Relaxed point defects in MgSe (F-43m)

Each is one defect in a periodic cell, named by the atoms that it adds and removes. Nearby atoms may have rearranged, and its site needn't be the most stable one. Unless it was free, the lattice is the bulk crystal's, which may come from another functional.

Br in place of one Se atom (BrMg64Se63, charge +1), relaxed in r2SCAN+rVV10:
128
Lattice="-11.8565 0 11.8565 0 11.8565 11.8565 -11.8565 11.8565 0" pbc="T T T"
Mg -5.938 2.967 2.968
Mg -2.977 5.941 2.968
Mg -5.917 8.88 2.969
Mg -0.122 3.089 3.087
Mg -8.774 11.738 3.084
Se -4.444 4.445 4.445
Se -7.412 7.412 4.445
Se -10.394 10.371 4.449
Se -13.341 13.32 4.449
Mg -2.976 2.968 5.94
Mg -5.926 5.929 5.93
Mg -0.003 5.941 5.943
Mg -8.889 8.88 5.94
Mg -2.965 8.889 5.931
Mg -5.916 11.85 5.942
Mg -11.856 11.856 5.961
Mg -8.892 14.819 5.963
Se -7.412 4.445 7.413
Se -10.383 7.411 7.41
Se -4.446 7.409 7.411
Se -13.342 10.373 7.413
Se -7.412 10.374 7.409
Se -16.303 13.332 7.41
Se -10.375 13.338 7.422
Se -13.337 16.301 7.408
Mg -5.916 2.968 8.88
Mg -8.889 5.94 8.879
Mg -2.966 5.929 8.891
Mg -17.784 8.891 8.891
Mg -11.856 8.897 8.896
Mg -5.927 8.888 8.892
Mg -0.004 8.881 8.883
Mg -14.817 11.858 8.897
Mg -8.889 11.851 8.903
Mg -2.976 11.85 8.882
Mg -11.861 14.823 8.902
Mg -5.933 14.818 8.898
Mg -8.894 17.78 8.898
Se -10.396 4.45 10.37
Se -13.343 7.414 10.371
Se -7.412 7.406 10.376
Se -16.301 10.373 10.372
Se -10.376 10.375 10.376
Se -4.444 10.374 10.376
Se -19.264 13.32 10.371
Se -13.338 13.337 10.376
Se -7.412 13.339 10.376
Se -16.306 16.301 10.376
Se -10.374 16.301 10.376
Se -13.337 19.269 10.376
Mg -8.772 3.087 11.734
Mg -0.116 11.741 11.741
Mg -5.916 5.94 11.853
Mg -11.857 5.962 11.856
Mg -14.818 8.897 11.858
Mg -8.889 8.901 11.853
Mg -2.975 8.88 11.853
Mg -17.753 11.857 11.858
Mg -11.855 11.858 11.859
Mg -5.938 11.851 11.853
Mg -14.812 14.823 11.853
Mg -8.895 14.817 11.859
Mg -2.998 14.82 11.856
Mg -11.861 17.774 11.853
Mg -5.933 17.78 11.859
Mg -8.893 20.715 11.858
Se -13.343 4.451 13.318
Se -16.304 7.411 13.331
Se -10.375 7.421 13.339
Se -19.265 10.372 13.321
Se -13.338 10.375 13.338
Se -7.412 10.375 13.34
Br -22.231 13.34 13.339
Se -16.292 13.338 13.34
Se -10.375 13.338 13.339
Se -4.457 13.338 13.338
Se -13.339 16.301 13.34
Se -7.412 16.301 13.338
Se -16.302 19.267 13.346
Se -10.375 19.255 13.339
Se -19.264 16.305 13.359
Se -13.341 22.228 13.358
Mg -8.892 5.962 14.821
Mg -11.861 8.901 14.825
Mg -5.932 8.896 14.819
Mg -14.812 11.851 14.825
Mg -8.895 11.858 14.818
Mg -2.997 11.856 14.82
Mg -17.752 14.819 14.822
Mg -11.855 14.817 14.819
Mg -14.818 17.779 14.82
Mg -8.889 17.774 14.825
Mg -11.857 20.714 14.821
Se -13.337 7.407 16.302
Se -16.305 10.375 16.303
Se -10.374 10.375 16.302
Se -13.338 13.339 16.302
Se -7.412 13.337 16.302
Se -19.264 13.357 16.308
Se -22.21 16.307 16.308
Se -16.301 16.305 16.306
Se -10.376 16.301 16.302
Se -19.264 19.27 16.306
Se -13.342 19.264 16.305
Se -16.305 22.229 16.305
Mg -8.894 8.896 17.781
Mg -11.861 11.851 17.775
Mg -5.932 11.858 17.78
Mg -14.818 14.818 17.781
Mg -8.889 14.824 17.776
Mg -17.784 17.786 17.787
Mg -11.856 17.779 17.78
Mg -14.823 20.747 17.787
Se -13.337 10.375 19.27
Se -16.303 13.344 19.268
Se -10.375 13.338 19.256
Se -19.264 16.305 19.271
Se -13.343 16.305 19.264
Se -22.223 19.268 19.269
Se -16.304 19.268 19.267
Se -19.265 22.229 19.264
Mg -8.893 11.856 20.716
Mg -11.858 14.819 20.715
Mg -14.824 17.786 20.747
Se -13.342 13.357 22.229
Se -16.306 16.305 22.229
Se -19.265 19.264 22.229
Se -22.212 22.229 22.23

Al in place of one Mg atom (AlMg26Se27, charge -1), relaxed in r2SCAN+rVV10:
54
Lattice="-8.8924 0 8.8924 0 8.8924 8.8924 -8.8924 8.8924 0" pbc="T T T"
Mg -2.977 2.949 0.039
Mg -0.041 2.952 2.977
Mg -2.978 5.938 2.971
Mg -5.954 8.871 2.97
Se -4.449 4.456 4.446
Se -7.43 7.397 4.439
Se -10.392 10.36 4.448
Mg -0.031 5.916 5.944
Mg -5.922 5.967 5.92
Mg -8.898 8.885 5.92
Mg -5.933 11.844 5.934
Mg -11.822 11.874 5.918
Mg -6.004 0.118 6.004
Mg -8.759 2.865 6.025
Mg -2.97 8.868 5.954
Se -7.408 4.567 7.411
Se -10.385 7.402 7.401
Se -4.443 7.397 7.429
Se -13.221 10.379 7.396
Se -7.419 10.366 7.419
Se -10.391 13.348 7.431
Al -8.043 0.842 8.047
Mg -6.019 2.871 8.763
Mg -8.9 5.957 8.9
Mg -11.828 8.892 8.892
Mg -5.92 8.885 8.899
Mg -8.896 11.867 8.898
Mg -5.948 14.809 8.919
Mg -11.844 14.838 8.988
Se -13.401 13.275 10.342
Se -10.384 4.466 10.381
Se -13.339 7.422 10.368
Se -7.402 7.4 10.386
Se -16.37 10.333 10.423
Se -10.383 10.386 10.383
Se -4.45 10.36 10.392
Se -7.433 13.35 10.392
Se -10.367 16.32 10.365
Mg -8.895 8.889 11.828
Mg -5.921 11.873 11.821
Mg -8.991 14.837 11.844
Mg -11.843 17.698 11.842
Mg -11.866 11.881 11.87
Mg -14.801 14.799 11.868
Se -7.397 10.375 13.219
Se -10.375 7.418 13.334
Se -13.341 10.354 13.342
Se -16.324 13.328 13.348
Se -10.338 13.271 13.406
Se -13.39 16.321 13.392
Mg -11.866 14.798 14.801
Se -13.347 13.328 16.324
Se -16.338 16.253 16.332
Se -10.422 10.323 16.375

Al in place of one Mg atom (AlMg26Se27, atomic moments summing to 0.4 μB), loosely relaxed in r2SCAN+rVV10:
54
Lattice="-8.8924 0 8.8924 0 8.8924 8.8924 -8.8924 8.8924 0" pbc="T T T"
Mg -2.929 2.945 0.017
Mg -5.939 3.017 2.946
Mg -3.022 0.029 3.006
Se -4.443 4.477 4.44
Se -7.425 7.434 4.431
Se -10.383 10.402 4.448
Mg -5.879 0.029 5.864
Mg -2.951 3.007 5.932
Mg -11.846 5.917 5.928
Mg -5.931 5.957 5.911
Mg -8.899 8.912 5.922
Mg -8.867 2.943 5.955
Se -7.408 4.474 7.399
Se -10.373 7.421 7.4
Se -4.45 7.429 7.409
Se -13.327 10.401 7.392
Se -7.413 10.385 7.411
Se -10.363 13.386 7.415
Mg -5.929 2.982 8.862
Mg -8.887 5.948 8.888
Mg -2.999 5.93 8.905
Mg -11.853 8.91 8.874
Mg -5.927 8.908 8.898
Mg -8.89 11.877 8.885
Al -8.814 17.629 8.966
Se -16.349 10.388 10.317
Se -10.377 4.476 10.369
Se -13.345 7.435 10.351
Se -7.401 7.417 10.374
Se -10.364 10.382 10.36
Se -4.46 10.407 10.378
Se -13.344 13.313 10.378
Se -7.424 13.389 10.353
Se -10.47 16.329 10.423
Mg -8.912 2.983 11.847
Mg -11.863 5.96 11.846
Mg -14.838 8.902 11.83
Mg -8.877 8.907 11.848
Mg -14.819 14.811 11.849
Mg -11.848 11.843 11.858
Mg -8.922 14.838 11.858
Se -10.365 7.43 13.328
Se -13.323 10.353 13.344
Se -7.399 10.406 13.316
Se -16.293 13.315 13.327
Se -13.334 16.271 13.336
Se -10.361 13.307 13.358
Mg -8.872 5.933 14.782
Mg -11.821 8.888 14.848
Mg -14.808 11.846 14.819
Se -16.245 16.332 16.204
Se -13.31 13.31 16.308
Se -10.248 10.271 16.423
Mg -14.81 14.838 17.749

Al in place of one Mg atom (AlMg63Se64, charge +1), relaxed in r2SCAN+rVV10:
128
Lattice="-11.8565 0 11.8565 0 11.8565 11.8565 -11.8565 11.8565 0" pbc="T T T"
Mg -2.968 2.968 0.037
Mg -8.886 8.887 0.039
Mg -2.969 0.038 2.969
Mg -5.935 2.969 2.969
Mg -0.037 2.968 2.969
Mg -8.884 5.919 2.969
Mg -2.967 5.935 2.968
Mg -11.817 8.887 2.97
Mg -5.917 8.885 2.969
Mg -8.886 11.817 2.969
Se -4.443 4.444 4.443
Se -7.409 7.411 4.444
Se -10.377 10.378 4.454
Se -13.332 13.333 4.454
Mg -8.885 2.971 5.918
Mg -2.968 2.969 5.936
Mg -5.925 5.927 5.926
Mg -14.819 8.895 5.932
Mg -8.884 8.885 5.935
Mg -2.968 8.885 5.918
Mg -8.894 14.817 5.932
Mg -11.855 11.855 5.952
Se -7.409 4.446 7.41
Se -10.378 7.41 7.408
Se -4.443 7.411 7.41
Se -13.34 10.372 7.414
Se -7.408 10.379 7.408
Se -16.302 13.334 7.409
Se -10.371 13.34 7.414
Se -13.332 16.303 7.409
Mg -8.887 0.041 8.887
Mg -11.817 2.972 8.885
Mg -5.918 2.971 8.885
Mg -14.818 5.933 8.894
Mg -8.884 5.937 8.884
Mg -2.968 5.919 8.886
Mg -17.782 8.896 8.896
Mg -11.853 8.895 8.895
Mg -5.935 8.885 8.885
Mg -0.038 8.887 8.887
Mg -2.968 11.818 8.886
Mg -14.817 11.859 8.895
Mg -8.894 11.853 8.895
Mg -11.858 14.817 8.895
Mg -5.932 14.818 8.894
Mg -8.895 17.781 8.895
Se -10.377 4.456 10.377
Se -13.34 7.415 10.371
Se -7.408 7.41 10.378
Se -16.298 10.373 10.372
Se -10.374 10.375 10.374
Se -4.453 10.379 10.377
Se -19.257 13.336 10.378
Se -13.337 13.338 10.375
Se -7.414 13.34 10.371
Se -16.302 16.305 10.379
Se -10.372 16.299 10.372
Se -13.333 19.259 10.379
Mg -8.885 2.971 11.817
Mg -2.969 8.887 11.818
Al -11.856 0.001 11.856
Mg -11.855 5.952 11.855
Mg -14.817 8.895 11.858
Mg -8.894 8.895 11.853
Mg -17.76 11.857 11.856
Mg -11.855 11.856 11.856
Mg -5.952 11.855 11.855
Mg -14.817 14.818 11.853
Mg -8.894 14.817 11.858
Mg -17.783 17.785 11.861
Mg -11.856 17.76 11.857
Se -13.332 4.453 13.332
Se -16.302 7.409 13.332
Se -10.371 7.415 13.34
Se -19.257 10.379 13.334
Se -13.337 10.375 13.337
Se -7.414 10.372 13.34
Se -22.313 13.254 13.252
Se -16.298 13.342 13.34
Se -10.374 13.338 13.337
Se -4.453 13.333 13.332
Se -19.284 16.286 13.336
Se -13.341 16.299 13.341
Se -7.408 16.303 13.333
Se -16.284 19.286 13.337
Se -10.378 19.259 13.334
Se -13.252 22.316 13.253
Mg -8.895 5.932 14.818
Mg -11.858 8.895 14.817
Mg -5.932 8.895 14.819
Mg -14.817 11.854 14.817
Mg -8.894 11.859 14.817
Mg -17.781 14.818 14.818
Mg -11.853 14.818 14.817
Mg -14.818 17.781 14.818
Se -13.332 7.409 16.302
Se -16.302 10.379 16.303
Se -10.372 10.373 16.298
Se -19.284 13.337 16.284
Se -13.34 13.342 16.298
Se -7.408 13.334 16.303
Se -22.232 16.284 16.284
Se -16.303 16.304 16.302
Se -10.378 16.305 16.302
Se -19.268 19.268 16.304
Se -13.337 19.286 16.284
Se -16.284 22.233 16.284
Mg -8.896 8.896 17.782
Mg -17.783 11.861 17.784
Mg -11.856 11.857 17.76
Mg -14.818 14.819 17.78
Mg -23.706 17.784 17.784
Mg -17.785 17.785 17.785
Mg -11.861 17.785 17.783
Mg -17.784 23.708 17.785
Se -13.333 10.379 19.258
Se -16.284 13.337 19.284
Se -10.378 13.336 19.257
Se -19.267 16.303 19.267
Se -13.337 16.286 19.284
Se -22.233 19.286 19.286
Se -16.304 19.268 19.267
Se -19.286 22.235 19.285
Se -16.284 16.284 22.232
Se -19.285 19.286 22.234
Se -13.252 13.255 22.313
Se -22.315 22.317 22.316
Mg -17.784 17.784 23.707

Al in place of one Mg atom (AlMg26Se27, charge -1), relaxed in HSE06:
54
Lattice="-8.8924 0 8.8924 0 8.8924 8.8924 -8.8924 8.8924 0" pbc="T T T"
Mg -2.982 2.951 0.034
Mg -0.036 2.955 2.983
Mg -2.973 5.939 2.968
Mg -5.952 8.875 2.971
Se -4.446 4.457 4.444
Se -7.435 7.395 4.43
Se -10.395 10.354 4.438
Mg -0.026 5.913 5.94
Mg -5.921 5.971 5.919
Mg -8.9 8.885 5.917
Mg -5.934 11.844 5.935
Mg -11.816 11.876 5.916
Mg -6.006 0.12 6.006
Mg -8.757 2.864 6.026
Mg -2.972 8.873 5.952
Se -7.406 4.562 7.41
Se -10.387 7.401 7.401
Se -4.434 7.395 7.434
Se -13.227 10.383 7.392
Se -7.421 10.365 7.421
Se -10.393 13.358 7.436
Al -8.036 0.849 8.039
Mg -6.021 2.869 8.762
Mg -8.899 5.957 8.899
Mg -11.831 8.894 8.891
Mg -5.918 8.884 8.901
Mg -8.898 11.869 8.899
Mg -5.944 14.808 8.914
Mg -11.85 14.831 9.007
Se -13.412 13.264 10.345
Se -10.382 4.459 10.379
Se -13.341 7.421 10.369
Se -7.401 7.4 10.387
Se -16.373 10.334 10.421
Se -10.384 10.386 10.384
Se -4.44 10.355 10.395
Se -7.437 13.36 10.393
Se -10.364 16.32 10.362
Mg -8.893 8.891 11.83
Mg -5.918 11.875 11.816
Mg -11.848 17.677 11.848
Mg -11.866 11.887 11.869
Mg -14.792 14.802 11.867
Mg -9.009 14.831 11.85
Se -7.394 10.379 13.224
Se -10.374 7.418 13.337
Se -13.339 10.362 13.339
Se -16.314 13.331 13.345
Se -10.341 13.261 13.416
Se -13.401 16.32 13.402
Mg -11.865 14.801 14.793
Se -13.344 13.332 16.315
Se -16.339 16.255 16.332
Se -10.419 10.322 16.378

Fe in place of one Mg atom (FeMg26Se27, atomic moments summing to 3.6 μB), relaxed in r2SCAN+rVV10:
54
Lattice="-8.8924 0 8.8924 0 8.8924 8.8924 -8.8924 8.8924 0" pbc="T T T"
Mg -5.938 5.926 0.013
Mg -11.837 8.892 2.948
Mg -8.879 5.929 2.954
Mg -2.973 5.93 2.973
Se -4.446 4.437 4.448
Se -7.407 7.415 4.441
Se -10.364 10.37 4.441
Mg -5.946 -0.001 5.945
Mg -8.887 2.965 5.94
Mg -11.856 5.939 5.928
Mg -5.919 5.932 5.921
Mg -0.012 5.926 5.938
Mg -8.885 8.89 5.928
Mg -11.862 11.834 5.923
Se -7.409 4.465 7.409
Se -10.374 7.421 7.411
Se -4.439 7.415 7.407
Se -13.345 10.368 7.419
Se -7.404 10.377 7.406
Se -10.379 13.317 7.405
Mg -11.844 2.965 8.898
Mg -5.939 2.965 8.887
Mg -8.892 5.94 8.893
Mg -2.953 5.928 8.881
Mg -11.858 8.89 8.9
Mg -5.925 8.891 8.888
Mg -8.892 11.843 8.894
Fe -8.891 17.777 8.892
Se -16.352 10.353 10.323
Se -10.329 16.327 10.33
Se -10.375 4.464 10.376
Se -13.345 7.414 10.378
Se -7.41 7.421 10.375
Se -10.38 10.376 10.38
Se -4.438 10.37 10.366
Se -13.342 13.347 10.374
Se -7.405 13.317 10.381
Mg -8.897 2.964 11.845
Mg -14.835 8.903 11.842
Mg -5.928 5.939 11.858
Mg -8.898 8.89 11.86
Mg -5.921 11.835 11.863
Mg -11.857 11.866 11.858
Se -10.378 7.413 13.344
Se -13.338 10.382 13.339
Se -7.418 10.37 13.344
Se -16.303 13.346 13.334
Se -10.372 13.348 13.341
Se -13.337 16.313 13.339
Mg -11.84 8.904 14.836
Mg -14.819 11.866 14.82
Se -13.334 13.347 16.304
Se -16.346 16.325 16.348
Se -10.323 10.352 16.354

Fe in place of one Mg atom (FeMg26Se27, charge +2, atomic moments summing to 3.7 μB), relaxed in r2SCAN+rVV10:
54
Lattice="-8.8924 0 8.8924 0 8.8924 8.8924 -8.8924 8.8924 0" pbc="T T T"
Mg -2.978 2.99 0.033
Mg -5.917 5.916 0.048
Fe -8.891 8.888 0.001
Mg -2.969 0.052 2.976
Mg -0.031 2.99 2.983
Mg -8.842 5.914 2.982
Mg -2.976 5.923 2.971
Mg -5.915 8.867 2.984
Se -4.445 4.419 4.447
Se -7.405 7.41 4.457
Se -10.355 10.362 4.453
Mg -5.921 0.052 5.917
Mg -8.861 2.989 5.911
Mg -5.916 5.922 5.923
Mg -0.049 5.916 5.911
Mg -11.852 5.952 5.935
Mg -2.976 8.867 5.911
Mg -11.856 11.843 5.931
Mg -5.933 11.866 5.936
Mg -8.882 8.889 5.952
Se -7.415 4.45 7.413
Se -10.373 7.412 7.415
Se -4.448 7.412 7.407
Se -13.338 10.361 7.426
Se -7.404 10.378 7.41
Se -10.372 13.319 7.411
Mg -2.974 5.917 8.845
Mg -5.913 2.989 8.86
Mg -8.892 5.947 8.893
Mg -11.841 8.889 8.902
Mg -5.942 8.89 8.884
Mg -8.891 11.842 8.894
Se -16.385 10.29 10.293
Se -10.286 16.37 10.291
Se -10.37 4.45 10.372
Se -13.337 7.412 10.378
Se -7.411 7.412 10.37
Se -10.38 10.378 10.375
Se -4.445 10.361 10.359
Se -13.339 13.35 10.376
Se -7.411 13.32 10.375
Mg -8.901 8.891 11.833
Mg -11.851 11.865 11.85
Mg -5.932 5.953 11.85
Mg -5.926 11.844 11.856
Se -10.379 7.411 13.328
Se -13.338 10.385 13.339
Se -7.428 10.362 13.332
Se -10.379 13.349 13.34
Se -16.298 13.35 13.338
Se -13.338 16.315 13.339
Se -13.338 13.35 16.301
Se -10.29 10.288 16.387
Se -16.391 16.371 16.387

Fe in place of one Mg atom (FeMg26Se27, charge -2, atomic moments summing to 2.4 μB), relaxed in r2SCAN+rVV10:
54
Lattice="-8.8924 0 8.8924 0 8.8924 8.8924 -8.8924 8.8924 0" pbc="T T T"
Mg -5.926 2.959 2.966
Mg -2.964 5.926 2.967
Se -4.444 4.442 4.448
Se -7.405 7.408 4.447
Se -10.376 10.377 4.442
Mg -5.927 5.925 5.927
Mg -8.892 8.892 5.912
Mg -11.855 11.85 5.929
Se -7.409 4.443 7.408
Se -10.373 7.411 7.413
Se -4.446 7.409 7.406
Se -13.344 10.377 7.408
Se -7.41 10.374 7.412
Se -10.377 13.338 7.408
Fe -8.894 0.021 8.891
Mg -8.892 5.911 8.892
Mg -11.871 8.893 8.892
Mg -5.911 8.893 8.893
Mg -14.846 11.828 8.921
Mg -8.892 11.865 8.893
Mg -11.822 14.856 8.917
Se -16.345 10.337 10.331
Se -10.32 16.348 10.322
Se -10.375 4.444 10.378
Se -13.338 7.41 10.38
Se -7.412 7.411 10.371
Se -10.373 10.373 10.374
Se -4.439 10.376 10.377
Se -13.334 13.345 10.369
Se -7.405 13.336 10.378
Mg -14.85 8.922 11.83
Mg -17.754 11.828 11.834
Mg -8.915 14.855 11.826
Mg -11.817 17.75 11.822
Mg -8.891 8.892 11.874
Mg -11.862 11.859 11.865
Mg -14.813 14.82 11.865
Se -10.379 7.409 13.339
Se -13.339 10.372 13.339
Se -7.407 10.377 13.343
Se -16.307 13.347 13.343
Se -10.37 13.345 13.333
Se -13.338 16.314 13.338
Mg -11.827 8.922 14.848
Mg -8.922 11.828 14.843
Mg -14.815 11.86 14.813
Mg -11.863 14.819 14.812
Mg -17.76 14.857 14.854
Mg -14.858 17.75 14.856
Se -10.333 10.338 16.346
Se -13.343 13.346 16.308
Se -16.355 16.349 16.357
Mg -11.831 11.83 17.757
Mg -14.852 14.855 17.762

Fe in place of one Mg atom (FeMg26Se27, charge -1, atomic moments summing to 2.8 μB), relaxed in r2SCAN+rVV10:
54
Lattice="-8.8924 0 8.8924 0 8.8924 8.8924 -8.8924 8.8924 0" pbc="T T T"
Se -4.446 4.449 4.447
Se -7.407 7.41 4.443
Se -10.376 10.378 4.441
Mg -5.929 5.933 5.931
Mg -8.891 8.894 5.914
Mg -11.856 11.85 5.928
Se -7.408 4.45 7.409
Se -10.374 7.417 7.411
Se -4.441 7.41 7.409
Se -13.344 10.378 7.408
Se -7.407 10.377 7.409
Se -10.378 13.337 7.406
Mg -8.892 5.921 8.893
Mg -11.871 8.894 8.894
Mg -5.913 8.894 8.892
Mg -14.854 11.824 8.919
Mg -8.892 11.866 8.893
Mg -11.824 14.846 8.918
Fe -8.891 17.783 8.892
Se -16.344 10.337 10.337
Se -10.333 16.337 10.331
Se -10.376 4.45 10.377
Se -13.342 7.41 10.377
Se -7.41 7.417 10.375
Se -10.376 10.377 10.377
Se -4.44 10.378 10.377
Se -13.343 13.341 10.368
Se -7.406 13.337 10.38
Mg -14.851 8.92 11.826
Mg -17.759 11.828 11.825
Mg -8.917 14.849 11.824
Mg -11.82 17.753 11.822
Mg -11.855 5.933 11.856
Mg -8.893 8.894 11.872
Mg -5.927 11.85 11.858
Mg -11.863 11.868 11.863
Mg -14.814 14.819 11.862
Se -10.377 7.41 13.343
Se -13.338 10.374 13.339
Se -7.408 10.378 13.345
Se -16.308 13.344 13.337
Se -10.368 13.344 13.34
Se -13.338 16.313 13.339
Mg -14.813 11.867 14.815
Mg -11.861 14.819 14.815
Mg -11.825 8.921 14.853
Mg -8.917 11.828 14.853
Mg -17.758 14.849 14.854
Mg -14.855 17.753 14.856
Se -10.332 10.337 16.341
Se -13.333 13.341 16.309
Se -16.342 16.336 16.347
Mg -11.822 11.825 17.76
Mg -14.851 14.846 17.761

Fe in place of one Mg atom (FeMg26Se27, charge +1, atomic moments summing to 4.4 μB), relaxed in r2SCAN+rVV10:
54
Lattice="-8.8924 0 8.8924 0 8.8924 8.8924 -8.8924 8.8924 0" pbc="T T T"
Mg -2.973 2.98 0.037
Mg -5.92 5.914 0.038
Fe -8.891 8.889 0.001
Mg -2.97 0.041 2.977
Mg -0.035 2.98 2.977
Mg -8.852 5.914 2.979
Mg -2.973 5.921 2.97
Mg -5.918 8.861 2.979
Se -4.445 4.435 4.447
Se -7.41 7.414 4.456
Se -10.361 10.37 4.456
Mg -5.921 0.041 5.916
Mg -8.856 2.98 5.917
Mg -11.851 5.943 5.936
Mg -5.918 5.921 5.925
Mg -0.04 5.914 5.914
Mg -8.885 8.89 5.949
Mg -2.973 8.861 5.915
Mg -11.856 11.85 5.929
Mg -5.931 11.856 5.934
Se -7.416 4.46 7.415
Se -10.375 7.418 7.413
Se -4.446 7.415 7.411
Se -13.336 10.37 7.419
Se -7.402 10.377 7.41
Se -10.367 13.327 7.415
Mg -5.919 2.98 8.856
Mg -2.971 5.914 8.855
Mg -8.892 5.951 8.893
Mg -11.847 8.889 8.898
Mg -5.936 8.89 8.889
Mg -8.891 11.831 8.893
Se -16.381 10.301 10.296
Se -10.3 16.375 10.304
Se -10.368 4.46 10.37
Se -13.338 7.414 10.374
Se -7.409 7.418 10.372
Se -10.381 10.377 10.375
Se -4.448 10.371 10.367
Se -13.34 13.345 10.375
Se -7.416 13.327 10.37
Mg -5.933 5.943 11.849
Mg -8.898 8.891 11.837
Mg -11.852 11.856 11.851
Mg -5.926 11.851 11.857
Se -10.374 7.415 13.329
Se -13.338 10.381 13.339
Se -7.423 10.371 13.329
Se -16.298 13.345 13.336
Se -10.378 13.345 13.342
Se -13.338 16.31 13.339
Se -13.336 13.345 16.302
Se -10.294 10.3 16.383
Se -16.376 16.376 16.373

Fe in place of one Mg atom (FeMg26Se27, atomic moments summing to 3.7 μB), relaxed in HSE06:
54
Lattice="-8.8924 0 8.8924 0 8.8924 8.8924 -8.8924 8.8924 0" pbc="T T T"
Mg -5.932 5.927 0.009
Fe -8.891 8.889 0
Mg -8.884 5.93 2.958
Mg -2.97 5.93 2.971
Se -4.446 4.437 4.447
Se -7.404 7.414 4.441
Se -10.373 10.372 4.441
Mg -8.888 2.964 5.937
Mg -11.857 5.935 5.928
Mg -5.921 5.931 5.923
Mg -0.007 5.929 5.935
Mg -8.887 8.892 5.925
Mg -11.857 11.844 5.928
Se -7.408 4.46 7.408
Se -10.374 7.42 7.411
Se -4.44 7.415 7.405
Se -13.344 10.371 7.411
Se -7.405 10.376 7.407
Se -10.375 13.328 7.41
Mg -11.848 2.965 8.897
Mg -5.934 2.966 8.887
Mg -8.892 5.935 8.894
Mg -2.958 5.928 8.884
Mg -11.861 8.891 8.898
Mg -5.922 8.892 8.889
Mg -8.892 11.847 8.894
Se -16.336 10.365 10.335
Se -10.338 16.311 10.334
Se -10.376 4.459 10.378
Se -13.344 7.414 10.381
Se -7.409 7.42 10.375
Se -10.38 10.376 10.379
Se -4.439 10.372 10.375
Se -13.34 13.344 10.372
Se -7.409 13.329 10.376
Mg -8.895 2.963 11.848
Mg -14.834 8.905 11.843
Mg -11.836 17.776 11.838
Mg -5.926 5.934 11.858
Mg -8.897 8.892 11.861
Mg -5.927 11.844 11.859
Mg -11.859 11.863 11.86
Se -10.379 7.414 13.344
Se -13.338 10.376 13.339
Se -7.411 10.371 13.345
Se -16.305 13.344 13.337
Se -10.371 13.344 13.341
Se -13.338 16.316 13.339
Mg -11.842 8.905 14.835
Mg -14.817 11.863 14.818
Mg -14.839 17.776 14.841
Se -10.339 10.365 16.342
Se -13.336 13.344 16.305
Se -16.338 16.31 16.343

Fe in place of one Mg atom (FeMg26Se27, charge -1, atomic moments summing to 2.8 μB), relaxed in HSE06:
54
Lattice="-8.8924 0 8.8924 0 8.8924 8.8924 -8.8924 8.8924 0" pbc="T T T"
Fe 0 0 0
Se -4.446 4.448 4.447
Se -7.407 7.41 4.444
Se -10.377 10.379 4.443
Mg -5.93 5.932 5.931
Mg -8.89 8.894 5.915
Mg -11.855 11.852 5.93
Se -7.407 4.449 7.408
Se -10.375 7.416 7.41
Se -4.443 7.41 7.408
Se -13.343 10.379 7.408
Se -7.407 10.378 7.409
Se -10.378 13.338 7.407
Mg -8.892 5.919 8.893
Mg -11.87 8.894 8.894
Mg -5.913 8.894 8.892
Mg -14.854 11.825 8.92
Mg -8.892 11.867 8.893
Mg -11.824 14.849 8.919
Se -10.347 16.324 10.347
Se -10.377 4.449 10.378
Se -13.341 7.41 10.378
Se -7.409 7.416 10.376
Se -16.328 10.35 10.35
Se -10.376 10.378 10.377
Se -4.441 10.379 10.378
Se -13.34 13.341 10.364
Se -7.406 13.338 10.378
Mg -14.851 8.922 11.826
Mg -17.756 11.826 11.825
Mg -8.917 14.85 11.825
Mg -11.821 17.754 11.822
Mg -11.854 5.932 11.855
Mg -8.893 8.894 11.871
Mg -11.865 11.866 11.866
Mg -5.928 11.852 11.856
Mg -14.813 14.815 11.864
Se -10.377 7.409 13.342
Se -13.338 10.368 13.339
Se -7.406 10.379 13.343
Se -16.312 13.342 13.338
Se -10.364 13.342 13.339
Se -13.338 16.317 13.338
Mg -14.811 11.867 14.812
Mg -11.863 14.815 14.814
Mg -11.824 8.922 14.852
Mg -8.919 11.827 14.853
Mg -17.758 14.85 14.854
Mg -14.854 17.754 14.856
Se -10.348 10.351 16.327
Se -13.336 13.341 16.313
Se -16.328 16.324 16.331
Mg -11.822 11.826 17.758
Mg -14.851 14.849 17.759

Fe in place of one Mg atom (FeMg26Se27, charge -2, atomic moments summing to 2.4 μB), relaxed in HSE06:
54
Lattice="-8.8924 0 8.8924 0 8.8924 8.8924 -8.8924 8.8924 0" pbc="T T T"
Mg -5.926 2.958 2.966
Mg -2.963 5.927 2.966
Se -4.445 4.443 4.447
Se -7.405 7.408 4.449
Se -10.373 10.376 4.447
Mg -5.927 5.926 5.929
Mg -8.891 8.891 5.918
Mg -11.856 11.851 5.928
Se -7.409 4.446 7.408
Se -10.374 7.409 7.412
Se -4.448 7.409 7.407
Se -13.339 10.376 7.41
Se -7.409 10.375 7.411
Se -10.377 13.333 7.408
Fe -8.893 0.019 8.892
Mg -8.892 5.915 8.892
Mg -11.866 8.892 8.894
Mg -5.917 8.892 8.892
Mg -14.843 11.832 8.919
Mg -8.891 11.862 8.893
Mg -11.826 14.851 8.913
Se -16.328 10.354 10.348
Se -10.341 16.333 10.342
Se -10.376 4.447 10.378
Se -13.336 7.41 10.379
Se -7.411 7.41 10.372
Se -10.375 10.375 10.375
Se -4.444 10.376 10.375
Se -13.334 13.345 10.37
Se -7.405 13.332 10.378
Mg -14.847 8.92 11.832
Mg -17.756 11.832 11.836
Mg -8.911 14.85 11.828
Mg -11.823 17.757 11.828
Mg -8.892 8.891 11.868
Mg -11.861 11.86 11.863
Mg -14.815 14.818 11.863
Se -10.378 7.41 13.337
Se -13.339 10.374 13.339
Se -7.41 10.376 13.339
Se -16.306 13.346 13.344
Se -10.371 13.345 13.333
Se -13.338 16.309 13.338
Mg -11.83 8.92 14.846
Mg -8.92 11.832 14.842
Mg -14.815 11.861 14.815
Mg -11.861 14.817 14.814
Mg -17.764 14.852 14.851
Mg -14.851 17.757 14.85
Se -10.349 10.354 16.33
Se -13.344 13.346 16.307
Se -16.335 16.335 16.337
Mg -11.834 11.834 17.759
Mg -14.85 14.851 17.766
